Relaxed structures: Rb2CoO3

Films of Rb2CoO3 were cut with (001) or (110) faces. Each has the bulk's composition, and bare surfaces. The in-plane lattice was held at the bulk's, and all atoms relaxed.

Rb2CoO3 (Cmce), spin-polarized, not the ground state, relaxed in PBEsol:
{"group": "Cmce", "cell": {"a": 5.737, "b": 11.68, "c": 12.976}, "sites": [["Co", "8f", 0, 0.2403, 0.6721], ["O", "8e", 0.25, 0.2349, 0.25], ["O", "8f", 0, 0.097, 0.639], ["O", "8f", 0, 0.1709, 0.0673], ["Rb", "8f", 0, 0.0603, 0.8615], ["Rb", "8f", 0, 0.1375, 0.4244]]}

Rb2CoO3 (Cmce), spin-polarized, not the ground state, relaxed in r2SCAN (doubtful):
{"group": "Cmce", "cell": {"a": 5.865, "b": 11.773, "c": 13.179}, "sites": [["Co", "8f", 0, 0.248, 0.6709], ["O", "8e", 0.25, 0.2111, 0.25], ["O", "8f", 0, 0.1027, 0.643], ["O", "8f", 0, 0.1677, 0.0607], ["Rb", "8f", 0, 0.0571, 0.8576], ["Rb", "8f", 0, 0.135, 0.426]]}

The (001) surface of Rb2CoO3 (Cmce), 13.0 Å film, spin-polarized, not the ground state, relaxed in PBEsol:
24
Lattice="5.802 0 0 -2.901 6.0964 0 0 0 24.2729" pbc="T T F"
O 0 4.199 6.921
Rb 2.901 4.553 7.037
Rb 2.901 0.772 7.563
O 0 1.101 7.629
Co 0 2.807 7.906
O 1.462 3.046 8.966
O 4.34 3.046 8.966
Co 2.901 2.804 10.039
O 2.901 1.099 10.379
Rb 0 0.815 10.479
Rb 0 4.442 11.014
O 2.901 4.118 11.159
O 0 1.978 13.114
Rb 2.901 1.655 13.259
Rb 2.901 5.282 13.794
O 0 4.997 13.894
Co 0 3.292 14.234
O -1.439 3.05 15.307
O 1.439 3.05 15.307
Co 2.901 3.29 16.367
O 2.901 4.996 16.644
Rb 0 5.325 16.71
Rb 0 1.544 17.236
O 2.901 1.897 17.352

The (001) surface of Rb2CoO3 (Cmce), 13.0 Å film, spin-polarized, not the ground state, relaxed in r2SCAN (doubtful):
24
Lattice="5.867 0 0 -2.9335 5.8868 0 0 0 24.2729" pbc="T T F"
O 0 3.855 6.545
Rb 2.934 4.247 6.614
O 0 0.91 7.636
Rb 2.934 0.448 7.68
Co 0 2.614 7.7
O 1.523 3.035 8.712
O 4.344 3.035 8.712
Co 2.934 2.757 9.847
O 2.934 1.094 10.417
Rb 0 0.714 10.45
Rb 0 4.185 11.068
O 2.934 3.89 11.186
O 0 1.997 13.087
Rb 2.934 1.701 13.205
Rb 2.934 5.173 13.823
O 0 4.793 13.856
Co 0 3.13 14.426
O -1.41 2.852 15.561
O 1.41 2.852 15.561
Co 2.934 3.273 16.573
O 2.934 4.977 16.637
Rb 0 5.439 16.593
Rb 0 1.64 17.658
O 2.934 2.032 17.728

The (110) surface of Rb2CoO3 (Cmce), 7.8 Å film, spin-polarized, not the ground state, relaxed in PBEsol:
36
Lattice="12.6167 0 0 0 6.7512 0 0 0 20.5574" pbc="T T F"
Rb 8.129 6.417 6.499
O 9.277 2.16 6.743
Rb 0.83 0.232 7.104
O 10.806 6.726 7.088
O 5.544 0.728 7.254
Co 10.432 1.492 7.813
Co 4.365 1.464 8.113
O 11.967 2.191 8.275
Rb 7.305 2.828 8.315
O 4.495 3.038 8.591
O 2.999 0.68 8.772
Rb 1.802 3.377 9.012
Rb 10.871 4.738 9.001
O 8.17 5.499 9.269
O 9.484 1.509 9.375
Rb 5.347 5.601 9.566
O 0.805 5.871 9.694
Co 8.403 0.189 10.223
Co 2.095 0.095 10.335
O 7.113 1.165 10.863
Rb 11.655 1.435 10.991
O 3.176 5.527 11.183
O 1.862 1.537 11.288
Rb 8.11 3.658 11.545
Rb 4.563 2.298 11.557
O 9.308 6.356 11.786
O 10.803 3.997 11.967
Rb 0.997 4.208 12.243
O 5.659 4.845 12.282
Co 10.674 5.572 12.445
Co 4.124 5.544 12.745
O 11.852 6.307 13.304
Rb 7.139 0.052 13.454
O 4.498 0.309 13.469
O 2.969 4.876 13.814
Rb 1.821 0.619 14.059

The (110) surface of Rb2CoO3 (Cmce), 7.8 Å film, spin-polarized, not the ground state, relaxed in r2SCAN:
36
Lattice="13.1771 0 0 0 6.578 0 0 0 20.5574" pbc="T T F"
Rb 8.553 6.185 6.476
O 9.735 2.165 6.778
O 11.258 0.01 7.126
O 5.848 0.72 7.1
Rb 0.769 0.206 7.184
Co 10.881 1.513 7.846
Co 4.548 1.321 7.951
Rb 7.589 2.726 8.245
O 12.423 2.188 8.29
O 4.709 2.898 8.451
O 3.217 0.622 8.79
Rb 1.989 3.334 9.053
Rb 11.302 4.665 9.143
O 8.489 5.327 9.226
O 9.951 1.53 9.42
Rb 5.633 5.413 9.545
O 0.784 5.724 9.788
Co 8.733 0.187 10.199
Co 2.144 0.09 10.359
O 7.373 1.131 10.769
Rb 12.222 1.442 11.013
O 3.363 5.325 11.138
O 1.901 1.528 11.331
Rb 4.714 2.19 11.414
Rb 8.578 3.521 11.504
O 9.805 6.233 11.767
O 11.298 3.957 12.107
Rb 1 4.129 12.313
O 5.834 4.667 12.268
Co 11.136 5.534 12.606
Co 4.292 5.342 12.711
Rb 7.357 0.071 13.373
O 4.669 0.267 13.431
O 12.437 6.136 13.458
O 3.147 4.69 13.78
Rb 1.964 0.67 14.082
